Relaxed surfaces of Zn2HgMgS4 (I-4)

Miller indices refer to the conventional cell with roughly a = 5.6 Å, c = 11.1 Å. A slab's termination, or an adsorbate's site, needn't be the most stable one. Unless it was free, the lattice is the bulk crystal's, which may come from another functional.

A (001) slab (3 Hg, 3 Mg, 12 S and 6 Zn atoms), relaxed in r2SCAN with the first 10 atoms held:
24
Lattice="5.618 0 0 0 5.618 0 0 0 30.8716" pbc="T T F"
Hg 0 0 12.677
Zn 2.809 2.809 12.677
S 1.547 1.456 14.103
S 4.071 4.162 14.103
Zn 2.809 0 15.436
Mg 0 2.809 15.436
S 4.265 1.262 16.769
S 1.353 4.356 16.769
Zn 0 0 18.194
Hg 2.809 2.809 18.194
Zn 0 0 8.316
S 1.45 1.533 8.519
S 4.168 4.085 8.519
Mg 2.809 0 9.912
Zn 0 2.809 9.896
S 4.175 1.536 11.251
S 1.443 4.082 11.251
S 1.261 1.35 19.62
S 4.357 4.268 19.62
Mg 2.809 0 20.971
Zn 0 2.809 20.979
S 4.038 1.676 22.357
S 1.58 3.942 22.357
Hg 0 0 22.666

A (110) slab (6 Hg, 6 Mg, 24 S and 12 Zn atoms), relaxed in r2SCAN:
48
Lattice="7.9451 0 0 0 11.0344 0 0 0 26.2377" pbc="T T F"
S 0.532 9.947 7.042
S 5.114 4.614 7.31
Zn 0.47 8.082 8.123
Zn 4.129 6.392 8.386
Mg 4.139 2.873 8.614
Zn 7.727 10.979 8.828
S 6.145 7.448 8.946
S 1.981 1.662 8.959
Hg 6.802 4.854 9.129
S 1.998 6.685 9.097
S 5.863 1.227 9.276
Hg 3.469 11.013 9.807
S 3.998 3.942 10.966
Zn 6.153 8.348 11.033
S 0.09 9.71 10.96
Zn 2.019 2.716 11.05
S 0.005 3.973 11.133
Mg 1.966 8.088 11.104
Mg 5.957 2.495 11.337
S 4.055 9.39 11.466
S 6.1 6.814 12.818
S 2.138 1.353 13.012
Zn 0.007 5.434 12.963
Hg 3.943 5.426 13.049
S 1.835 6.87 13.225
Hg 0.03 10.943 13.188
Zn 3.966 10.951 13.274
S 5.818 1.296 13.42
S 7.863 3.873 14.772
Mg 5.961 8.012 14.9
Mg 2.007 2.571 15.133
S 3.968 9.491 15.104
Zn 5.765 2.831 15.205
Zn 1.954 8.233 15.187
S 3.882 4.193 15.278
S 7.919 9.459 15.272
Hg 0.503 5.496 16.431
S 6.055 6.744 16.961
S 1.975 1.168 17.14
Hg 5.116 10.371 17.109
S 5.773 1.931 17.292
S 1.991 7.179 17.279
Zn 4.191 5.462 17.41
Mg 7.779 8.39 17.624
Zn 7.789 0.875 17.852
Zn 3.502 2.565 18.115
S 6.803 10.131 18.928
S 3.441 4.43 19.196

A (001) slab (3 Hg, 3 Mg, 12 S and 6 Zn atoms), relaxed in r2SCAN with the first 8 atoms held:
24
Lattice="5.618 0 0 0 5.618 0 0 0 29.4458" pbc="T T F"
S 1.547 1.456 12.677
S 4.071 4.162 12.677
Zn 2.809 0 14.01
Mg 0 2.809 14.01
S 4.265 1.262 15.343
S 1.353 4.356 15.343
Zn 0 0 16.769
Hg 2.809 2.809 16.769
S 0.71 0.799 7.257
S 4.908 4.819 7.257
Mg 2.809 0 8.441
Zn 0 2.809 8.518
S 4.093 1.594 9.822
S 1.525 4.024 9.822
Hg 0 0 11.179
Zn 2.809 2.809 11.299
S 1.273 1.365 18.194
S 4.345 4.253 18.194
Mg 2.809 0 19.534
Zn 0 2.809 19.547
S 4.342 1.361 20.926
S 1.276 4.257 20.926
Zn 2.809 2.809 21.161
Hg 0 0 24.191

A (102) slab (6 Hg, 6 Mg, 24 S and 12 Zn atoms), relaxed in r2SCAN with the first 16 atoms held:
48
Lattice="5.618 0 0 0 15.7483 0 0 0 24.3636" pbc="T T F"
S 4.162 1.96 11.1
S 4.356 5.767 11.096
Zn 0 3.794 11.166
Zn 0 7.732 11.166
Mg 0 11.669 11.166
S 4.071 13.567 11.169
Hg 0 15.606 11.166
S 4.265 9.631 11.299
Mg 2.809 1.79 13.134
S 1.262 3.689 13.137
Hg 2.809 5.727 13.134
S 1.353 7.83 13.068
Zn 2.809 9.664 13.134
S 1.547 11.637 13.065
Zn 2.809 13.602 13.134
S 1.456 15.501 13.267
S 4.358 9.776 6.985
S 4.034 1.797 7.139
S 4.1 6.027 7.073
S 4.122 13.588 7.217
Hg 5.2 3.911 7.638
Mg 5.307 15.603 7.643
Zn 5.277 7.839 7.69
Zn 5.275 11.717 7.67
Zn 2.849 1.862 9.124
Mg 2.817 5.807 9.142
Hg 2.919 9.76 9.063
Zn 2.837 13.659 9.137
S 1.571 15.636 9.134
S 1.317 7.738 9.237
S 1.375 11.814 9.158
S 1.479 3.759 9.323
S 4.361 1.756 15.046
S 4.213 13.673 15.017
S 4.118 9.584 15.07
Zn 0.025 3.712 15.172
S 4.289 5.628 15.216
Mg 0.014 7.669 15.152
Hg 0.114 11.597 15.247
Zn 0.025 15.534 15.168
Zn 2.461 5.721 16.566
Zn 2.465 9.564 16.63
Hg 2.4 1.73 16.66
Mg 2.508 13.52 16.697
S 1.286 3.879 17.113
S 1.428 7.64 17.125
S 1.165 15.418 17.185
S 1.498 11.464 17.352

A (103) slab (8 Hg, 8 Mg, 32 S and 16 Zn atoms), relaxed in r2SCAN with the first 22 atoms held:
64
Lattice="10.4568 0 0 3.0183 10.8231 0 0 0 26.6291" pbc="T T F"
S 4.319 0.106 11.324
S 5.828 5.518 11.324
Zn 7.331 3.788 11.776
Zn 8.84 9.199 11.776
S 9.464 4.597 12.277
S 10.973 10.009 12.277
Mg 11.05 2.751 12.545
Mg 12.56 8.162 12.545
S 2.802 3.741 12.919
S 4.311 9.152 12.919
Hg 4.313 1.713 13.315
Hg 5.822 7.125 13.315
S 6.703 2.559 13.66
S 8.212 7.97 13.66
Zn 8.032 0.676 14.084
Zn 9.541 6.088 14.084
S 10.248 1.369 14.401
S 11.757 6.78 14.401
Zn 2.804 5.051 14.853
Zn 4.313 10.462 14.853
S 3.427 0.448 15.355
S 4.936 5.86 15.355
S 6.785 5.513 7.329
S 5.387 0.15 7.395
Hg 6.465 9.85 8.001
S 11.891 9.754 8.038
S 10.394 4.236 8.078
Zn 8.118 4.071 8.236
Zn 9.711 9.355 8.387
S 3.555 3.45 9.049
Zn 1.398 2.905 9.128
Zn 2.634 8.238 9.092
Mg 6.579 6.68 9.31
S 4.931 8.633 9.296
Mg 5.083 1.641 9.428
S 7.347 2.492 9.825
S 8.787 7.875 9.845
Hg 8.793 0.447 10.148
Hg 10.275 5.747 10.062
S 0.745 1.258 10.586
S 2.221 6.663 10.619
Zn 3.661 4.739 10.932
Zn 5.133 10.264 11.087
Mg 8.061 9.461 15.541
Mg 6.443 3.972 15.697
S 8.737 4.921 15.958
S 10.287 10.345 15.988
Hg 10.289 2.889 16.532
Hg 11.803 8.283 16.546
S 3.737 9.201 16.716
S 2.191 3.841 16.793
Zn 3.617 1.994 17.2
Zn 4.957 7.121 17.304
S 7.326 7.896 17.342
Zn 7.386 1.238 17.491
Zn 9.15 6.461 17.537
S 5.739 2.726 17.637
Mg 0.572 0.15 18.336
Mg 2.385 5.636 18.483
S 9.3 1.74 18.562
S 10.929 7.125 18.629
Hg 6.677 9.752 18.623
S 2.694 0.964 19.201
S 4.341 6.536 19.315

A (110) slab (6 Hg, 6 Mg, 24 S and 12 Zn atoms), relaxed in r2SCAN:
48
Lattice="7.9451 0 0 0 11.0344 0 0 0 26.3654" pbc="T T F"
S 2.241 1.396 7.075
S 5.661 1.431 7.184
Hg 7.924 0.799 7.389
Zn 3.933 0.158 7.843
S 7.861 4.077 8.849
Mg 2.045 2.903 9.047
Zn 5.866 2.904 9.053
S 3.938 9.343 9.097
S 4.028 4.253 9.16
S 0.079 9.57 9.235
Mg 6.033 8.353 9.729
Zn 1.954 8.453 9.782
S 6.083 1.386 11
Hg 7.941 5.132 11.034
S 1.846 1.4 11.107
Zn 3.975 5.38 11.11
Zn 7.935 11.002 11.143
S 2.073 6.785 11.271
Hg 3.974 0.071 11.415
S 5.872 6.739 11.434
S 3.908 3.969 13.025
S 7.872 9.555 13.009
Zn 1.954 2.648 13.09
Mg 5.999 2.658 13.085
Mg 1.946 8.176 13.28
Zn 5.991 8.165 13.275
S 4.037 9.486 13.34
S 0.073 4.038 13.356
S 2.073 1.221 14.931
Hg 3.971 5.588 14.95
S 5.872 1.268 15.095
Zn 0.01 5.485 15.223
S 6.099 6.918 15.258
Hg 0.004 10.65 15.332
Zn 3.97 10.897 15.255
S 1.862 6.903 15.366
Mg 1.912 2.836 16.637
Zn 5.991 2.936 16.583
S 7.866 4.053 17.13
S 3.917 9.77 17.206
S 4.008 3.826 17.269
Zn 2.079 8.421 17.313
Mg 5.9 8.42 17.318
S 0.085 9.594 17.516
Zn 4.012 5.675 18.522
Hg 0.022 6.317 18.977
S 2.284 6.948 19.182
S 5.704 6.913 19.291
